Relaxed structures: Pca21 HfO2(100) on Pnna GeAsSe(001)

2 cells of HfO2(100) on 1 of GeAsSe(001), with [010] along [100]; the film is strained by +1.5% and +1.1% in the plane and −0.7% along its normal. The learned potential PET-MAD placed the film on the substrate, for up to three pairs of terminations. DFT then relaxed up to 6 Å on each side of the interface, with the rest of the substrate held and the rest of the film rigid, and the same atoms of each slab alone.

The strained slab of Pca21 HfO2(100) alone (28 Hf and 56 O atoms), relaxed in r2SCAN+rVV10:
84
Lattice="5.0911 0 0 0 10.1889 0 0 0 30.72" pbc="T T F"
O 5.016 1.288 6.518
O 5.016 6.382 6.518
O 2.53 3.671 6.717
O 2.53 8.765 6.717
Hf 3.816 0.008 7.442
Hf 3.816 5.102 7.442
Hf 1.193 2.478 7.607
Hf 1.193 7.572 7.607
O 2.28 0.917 8.295
O 2.28 6.012 8.295
O 4.956 3.817 8.515
O 4.956 8.912 8.515
O 4.92 1.243 9.079
O 4.92 6.338 9.079
O 2.242 3.372 9.412
O 2.242 8.466 9.412
Hf 1.149 5.054 9.999
Hf 1.149 10.149 9.999
Hf 3.808 2.472 10.309
Hf 3.808 7.566 10.309
O 2.799 0.736 10.893
O 2.799 5.83 10.893
O 0.097 3.767 11.282
O 0.097 8.862 11.282
O 0.116 1.206 11.614
O 0.116 6.3 11.614
O 2.819 3.241 12.066
O 2.819 8.335 12.066
Hf 3.832 5.038 12.603
Hf 3.832 10.132 12.603
Hf 1.121 2.49 12.933
Hf 1.121 7.585 12.933
O 2.133 0.689 13.471
O 2.133 5.784 13.471
O 4.834 3.766 13.976
O 4.834 8.861 13.976
O 4.834 1.217 14.153
O 4.834 6.311 14.153
O 2.132 3.236 14.66
O 2.132 8.331 14.66
Hf 1.122 5.038 15.196
Hf 1.122 10.133 15.196
Hf 3.833 2.491 15.526
Hf 3.833 7.585 15.526
O 2.821 0.693 16.062
O 2.821 5.787 16.062
O 0.118 3.767 16.568
O 0.118 8.861 16.568
O 0.119 1.22 16.745
O 0.119 6.315 16.745
O 2.819 3.241 17.25
O 2.819 8.335 17.25
Hf 3.832 5.038 17.788
Hf 3.832 10.132 17.788
Hf 1.121 2.49 18.118
Hf 1.121 7.585 18.118
O 2.133 0.689 18.655
O 2.133 5.784 18.655
O 4.846 3.754 19.106
O 4.846 8.848 19.106
O 4.854 1.215 19.441
O 4.854 6.31 19.441
O 2.165 3.286 19.828
O 2.165 8.38 19.828
Hf 1.143 5.01 20.413
Hf 1.143 10.105 20.413
Hf 3.805 2.497 20.724
Hf 3.805 7.591 20.724
O 2.692 0.836 21.328
O 2.692 5.931 21.328
O 0.026 3.786 21.643
O 0.026 8.88 21.643
O 5.088 1.258 22.212
O 5.088 6.352 22.212
O 2.675 3.457 22.436
O 2.675 8.552 22.436
Hf 3.77 5.007 23.124
Hf 3.77 10.101 23.124
Hf 1.151 2.526 23.287
Hf 1.151 7.62 23.287
O 2.433 1.111 24.03
O 2.433 6.205 24.03
O 5.034 3.809 24.211
O 5.034 8.903 24.211
